Relaxed point defects in ScNiAl (Pnma)

Each is one defect in a periodic cell, named by the atoms that it adds and removes. Nearby atoms may have rearranged, and its site needn't be the most stable one. Unless it was free, the lattice is the bulk crystal's, which may come from another functional.

One Sc vacancy (Al16Ni16Sc15), relaxed in r2SCAN:
47
Lattice="-6.268 0 7.3209 -6.268 0 -7.3209 6.268 -8.2448 0" pbc="T T T"
Ni -1.703 -5.116 -6.435
Sc -2.925 -3.11 -4.957
Ni -4.732 -1.079 -4.534
Al -0.857 -5.155 -4.135
Al -7.125 -1.029 -4.135
Al 0.873 -7.214 -3.389
Al -5.368 -3.121 -3.224
Ni -7.741 -3.096 -2.766
Ni -1.474 -3.087 -2.766
Ni -1.435 -7.214 -2.731
Sc -3.327 -5.195 -2.354
Sc -9.595 -0.988 -2.354
Sc -3.329 -1.028 -2.375
Sc -0.205 -5.168 -1.324
Sc -6.473 -1.015 -1.324
Sc -6.478 -5.203 -1.238
Ni -4.607 -7.214 -0.919
Ni 1.589 -7.214 -0.945
Ni -4.636 -3.105 -0.885
Al -2.242 -7.214 -0.418
Al 3.998 -7.214 -0.424
Al -8.511 -3.084 -0.447
Al -2.243 -3.1 -0.447
Al -4.061 -5.174 0.449
Al 2.221 -5.166 0.413
Al -10.329 -1.009 0.449
Al -4.047 -1.018 0.413
Ni -1.666 -5.15 0.9
Ni -1.703 -1.067 0.885
Ni -7.934 -1.033 0.9
Sc 0.202 -7.214 1.289
Sc -6.079 -3.06 1.291
Sc 0.189 -3.123 1.291
Sc -2.935 -7.214 2.373
Sc 3.418 -7.214 2.372
Sc -2.925 -3.074 2.364
Ni 1.502 -5.169 2.762
Ni -4.732 -5.105 2.787
Ni -4.766 -1.015 2.762
Al -0.892 -5.163 3.246
Al -7.16 -1.02 3.246
Al 0.906 -7.214 4.095
Al -5.368 -3.063 4.097
Ni -1.474 -7.214 4.575
Sc -3.329 -5.155 4.946
Sc -6.478 -0.98 6.083
Ni -4.636 -3.079 6.436

One Ni vacancy (Al16Ni15Sc16), relaxed in r2SCAN:
47
Lattice="-6.268 0 7.3209 -6.268 0 -7.3209 6.268 -8.2448 0" pbc="T T T"
Ni -1.682 -5.16 -6.451
Sc 0.19 -7.214 -6.054
Sc -2.928 -3.061 -4.949
Ni -4.765 -1.017 -4.512
Al -0.913 -5.161 -4.118
Al -7.181 -1.023 -4.118
Al 0.88 -7.214 -3.244
Al -5.362 -3.095 -3.236
Ni -1.466 -7.214 -2.758
Ni -7.751 -3.094 -2.772
Ni -1.483 -3.089 -2.772
Sc -3.341 -5.151 -2.366
Sc -9.609 -1.032 -2.366
Sc -3.3 -1.05 -2.366
Sc -6.483 -5.167 -1.294
Sc -0.241 -5.115 -1.324
Sc -6.509 -1.068 -1.324
Ni -4.606 -7.214 -0.891
Ni -4.632 -3.077 -0.893
Al -2.204 -7.214 -0.436
Al 3.945 -7.214 -0.437
Al -8.501 -3.083 -0.427
Al -2.233 -3.101 -0.427
Al -4.026 -5.157 0.444
Al -10.294 -1.027 0.444
Al 2.231 -5.095 0.457
Al -4.037 -1.089 0.457
Ni -1.605 -5.166 0.873
Ni -7.873 -1.018 0.873
Ni -1.682 -1.023 0.87
Sc 0.202 -7.214 1.303
Sc -6.078 -3.107 1.294
Sc 0.19 -3.077 1.294
Sc -2.931 -7.214 2.374
Sc 3.334 -7.214 2.376
Sc -2.928 -3.122 2.372
Ni -4.765 -5.166 2.809
Ni 1.498 -5.154 2.762
Ni -4.77 -1.03 2.762
Al -0.892 -5.161 3.224
Al -7.16 -1.023 3.224
Al 0.894 -7.214 4.094
Al -5.362 -3.088 4.085
Ni -1.507 -7.214 4.559
Sc -3.3 -5.134 4.955
Sc -6.483 -1.017 6.027
Ni -4.632 -3.107 6.428

One Al vacancy (Al15Ni16Sc16), relaxed in r2SCAN:
47
Lattice="-6.268 0 7.3209 -6.268 0 -7.3209 6.268 -8.2448 0" pbc="T T T"
Ni -1.642 -5.149 -6.41
Sc 0.197 -7.214 -5.936
Sc -2.935 -3.098 -4.941
Ni -4.781 -1.08 -4.575
Al -0.847 -5.171 -4.09
Al -7.114 -1.012 -4.09
Ni 0.58 -7.214 -3.276
Al -5.381 -3.107 -3.238
Ni -7.754 -3.053 -2.769
Ni -1.486 -3.13 -2.769
Sc -3.419 -0.953 -2.375
Sc -3.374 -5.125 -2.349
Sc -9.642 -1.057 -2.349
Sc -6.494 -5.159 -1.291
Sc -0.163 -5.233 -1.329
Sc -6.431 -0.95 -1.329
Ni -4.623 -7.214 -0.896
Ni -4.632 -3.074 -0.911
Ni 1.634 -7.214 -0.849
Al -2.292 -7.214 -0.366
Al 4.038 -7.214 -0.42
Al -8.509 -3.091 -0.441
Al -2.241 -3.092 -0.441
Al 2.24 -5.157 0.44
Al -4.061 -5.143 0.436
Al -10.329 -1.04 0.436
Al -4.028 -1.025 0.44
Ni -1.662 -5.163 0.858
Ni -7.93 -1.02 0.858
Ni -1.642 -1.033 0.911
Sc 0.179 -7.214 1.301
Sc -6.074 -3.059 1.277
Sc 0.194 -3.124 1.277
Sc 3.331 -7.214 2.344
Sc -2.935 -3.085 2.38
Sc -3.073 -7.214 2.467
Ni -4.781 -5.103 2.746
Ni 1.501 -5.176 2.785
Ni -4.767 -1.007 2.785
Al -0.93 -5.162 3.223
Al -7.198 -1.021 3.223
Al 0.921 -7.214 4.103
Al -5.381 -3.075 4.083
Ni -1.477 -7.214 4.562
Sc -3.419 -5.229 4.946
Sc -6.494 -1.023 6.03
Ni -4.632 -3.109 6.41
